Relaxed structures from a DFT study of the aqueous oxidation of the Ge-Si bond of Ge(OSiH3)2(SiH3)-SiH3 (a cluster model of SiGe under its native oxide) by H2O2; 3 further explicit waters, multistep oxidation

They can include metastable forms and fragments. Learned potentials proposed many of the starting structures.

The reactants' complex (1 Ge, 20 H, 7 O and 4 Si atoms, singlet), relaxed in B3LYP-D4 in a continuum of water:
32
pbc="F F F"
Si -0.958 2.152 -3.314
O -1.534 1.688 -1.848
Ge -0.76 1.225 -0.249
Si 0.998 2.814 0.159
O -0.006 -0.379 -0.743
Si -0.708 -1.616 -1.587
Si -2.661 0.834 1.168
O 1.672 0.363 2.615
O 0.263 0.329 2.311
O 1.839 -3.384 1.224
O 2.428 -0.861 0.324
O -0.285 -2.269 2.541
H -1.52 1.273 -4.37
H 0.527 2.059 -3.347
H -1.354 3.555 -3.598
H 0.872 3.339 1.538
H 0.812 3.917 -0.817
H 2.32 2.18 -0.046
H -0.68 -1.344 -3.045
H -2.12 -1.784 -1.156
H 0.06 -2.85 -1.302
H -2.551 -0.509 1.784
H -2.695 1.879 2.219
H -3.891 0.913 0.342
H 2.077 -0.027 1.794
H -1.098 -2.443 2.042
H 1.565 -3.926 0.468
H 2.163 -2.541 0.826
H 0.034 -0.642 2.422
H 3.16 -0.554 -0.231
H 1.596 -0.652 -0.169
H 0.433 -2.741 2.046

The products' complex (1 Ge, 20 H, 7 O and 4 Si atoms, singlet), relaxed in B3LYP-D4 in a continuum of water:
32
pbc="F F F"
Si -2.221 -2.245 0.621
O -1.202 -1.183 -0.148
Ge 0.583 -0.986 -0.083
Si 1.696 -1.013 -2.204
O 1.014 -2.283 1.068
Si 2.298 -2.837 1.94
Si 0.51 0.919 2.426
O -1.781 3.26 0.074
O 0.83 0.536 0.843
O -0.324 1.767 -3.113
O 0.808 2.844 -0.811
O -2.377 1.016 -1.46
H -1.909 -3.642 0.235
H -2.113 -2.105 2.093
H -3.592 -1.897 0.183
H 2.661 -2.132 -2.116
H 2.38 0.285 -2.368
H 0.669 -1.26 -3.236
H 1.87 -3.016 3.348
H 3.423 -1.871 1.882
H 2.743 -4.141 1.39
H 0.77 2.367 2.581
H 1.396 0.144 3.328
H -0.904 0.615 2.755
H -1.815 3.195 1.04
H -2.258 1.768 -0.834
H 0.502 2.5 -1.684
H -0.66 2.44 -3.723
H -0.821 3.21 -0.159
H 0.943 2.039 -0.271
H -2 0.24 -0.996
H -1.118 1.467 -2.6

An intermediate (1 Ge, 20 H, 7 O and 4 Si atoms, singlet), relaxed in B3LYP-D4 in a continuum of water:
32
pbc="F F F"
Si 3.425 -1.134 1.744
O 2.275 -1.102 0.574
Ge 0.542 -0.515 0.454
Si -0.504 -2.109 -1.016
O 0.836 0.947 -0.692
Si 2.265 1.529 -1.289
Si -0.172 0.466 2.549
O -1.977 -1.587 1.948
O -1.94 -0.152 2.173
O -1.765 0.364 -3.783
O -1.444 1.73 -1.599
O -3.139 0.927 0.084
H 4.435 -2.155 1.362
H 2.848 -1.503 3.062
H 4.107 0.179 1.873
H 0.223 -2.148 -2.313
H -1.915 -1.727 -1.267
H -0.46 -3.458 -0.396
H 1.93 2.722 -2.105
H 2.942 0.528 -2.149
H 3.183 1.924 -0.194
H 1.254 1.05 2.712
H -0.877 1.787 2.613
H -0.105 -0.429 3.743
H -2.019 -1.945 2.853
H -2.691 0.516 0.887
H -0.931 -0.075 -4.021
H -2.394 -0.363 -3.646
H -1.584 1.19 -2.45
H -0.523 1.476 -1.245
H -2.148 1.41 -0.892
H -3.678 1.656 0.428

An intermediate (1 Ge, 20 H, 7 O and 4 Si atoms, singlet), relaxed in B3LYP-D4 in a continuum of water:
32
pbc="F F F"
Si -2.802 0.049 -0.411
O -1.436 0.94 -0.175
Ge -1.109 1.887 1.511
Si 1.089 2.888 0.86
O -0.303 0.276 2.344
Si -0.897 -0.434 3.709
Si 2.772 0.948 -2.348
O 0.261 0.519 -2.056
O 1.523 0.363 -1.362
O -0.275 -3.004 -0.068
O 1.136 -1.087 0.826
O -0.313 -2.153 -2.624
H -4.014 0.825 -0.039
H -2.788 -1.198 0.401
H -2.879 -0.321 -1.847
H 1.105 3.444 -0.526
H 1.34 4.058 1.759
H 2.296 2.017 0.992
H -0.269 -1.773 3.842
H -0.581 0.371 4.918
H -2.373 -0.591 3.63
H 2.796 0.172 -3.607
H 2.565 2.384 -2.622
H 3.963 0.693 -1.512
H -0.375 0.742 -1.285
H -1.177 -2.202 -3.061
H -1.172 -2.954 0.3
H -0.369 -2.75 -1.027
H 0.539 -0.5 1.468
H 0.554 -1.881 0.497
H 1.338 -0.539 0.017
H -0.144 -1.19 -2.504
